Relaxed structures: In0.125Ga0.875As/In0.1875Al0.125Ga0.6875As on GaAs(001)

Each layer is strained to the substrate's lattice, and an alloy is one quasirandom cell.

A superlattice of the two layers (Al2As48Ga37In9), relaxed in r2SCAN:
96
Lattice="7.9917 0 0 0 7.9917 0 0 0 34.706" pbc="T T T"
Ga 0.026 4.021 0.722
Ga 3.973 4.018 0.738
In 0.026 7.978 0.667
Ga 3.967 7.973 0.692
As 6 4.095 2.088
As 5.906 7.896 2.136
As 2.081 0.004 2.239
As 1.996 4.001 2.19
Ga 2.015 2.011 3.632
In 5.985 2.011 3.606
Ga 2.011 5.988 3.629
Ga 5.98 5.984 3.615
As 7.989 5.997 5.033
As 0.087 1.997 5.112
As 3.915 2.005 5.133
As 3.999 5.982 5.053
Ga 0.015 4.012 6.485
Ga 3.986 4.01 6.486
Ga 0.014 7.977 6.485
Ga 3.984 7.974 6.487
As 5.995 0 7.891
As 2.013 4.009 7.9
As 5.983 3.996 7.88
As 1.999 7.979 7.91
Ga 2.014 2.004 9.304
Ga 5.98 2.004 9.305
Ga 2.012 5.988 9.304
Ga 5.978 5.987 9.303
As 0.003 2.068 10.68
As 0.011 5.924 10.66
As 3.982 6.006 10.736
As 3.996 1.981 10.756
Ga 0.022 4.009 12.136
Ga 3.983 4.006 12.136
In 0.022 7.979 12.216
Ga 3.978 7.975 12.199
As 5.997 4.074 13.498
As 2.005 3.994 13.583
As 5.893 7.895 13.676
As 2.1 0.004 13.76
Ga 2.027 2.058 15.093
In 5.973 2.05 15.095
Ga 2.022 5.935 15.081
Ga 5.971 5.922 15.075
As -0.001 5.902 16.46
As 3.998 5.869 16.519
As 0.1 2.081 16.56
As 3.902 2.108 16.622
Ga 0.019 4.017 18.007
In 0.021 7.961 18.041
Ga 3.976 4.016 18.097
In 3.978 7.959 18.056
As 1.963 4.026 19.497
As 6.027 4.001 19.456
As 1.993 7.975 19.693
As 6.001 7.988 19.652
Ga 1.972 2.054 20.965
Ga 6.019 2.051 20.954
Ga 1.971 5.945 21.007
Ga 6.019 5.943 20.964
As 3.998 2.105 22.321
As 4.006 5.892 22.338
As 7.988 2.008 22.419
As 7.979 5.986 22.436
In 3.998 0.006 23.842
Ga 3.999 3.995 23.831
Ga 7.989 3.995 23.834
Al 7.987 0.002 23.854
As 1.998 3.987 25.236
As 5.995 3.993 25.239
As 6.088 0.002 25.373
As 1.9 7.99 25.369
Al 1.979 2.039 26.707
Ga 6.012 2.047 26.712
Ga 1.98 5.94 26.706
Ga 6.011 5.945 26.709
As 0.001 2.109 28.131
As 3.995 2.08 28.078
As 3.996 5.917 28.086
As 7.99 5.889 28.137
In 4.002 0.007 29.629
In 7.984 0.007 29.641
Ga 4 3.994 29.574
Ga 7.985 3.995 29.657
As 2.031 3.987 31.028
As 5.957 3.998 31.05
As 2.002 0.017 31.248
As 5.987 0.005 31.271
Ga 2.019 5.937 32.506
Ga 2.023 2.063 32.558
Ga 5.966 2.062 32.567
Ga 5.963 5.936 32.558
As 0.002 2.124 33.922
As 0.021 5.876 33.878
As 3.99 2.027 34.025
As 3.963 5.968 33.981
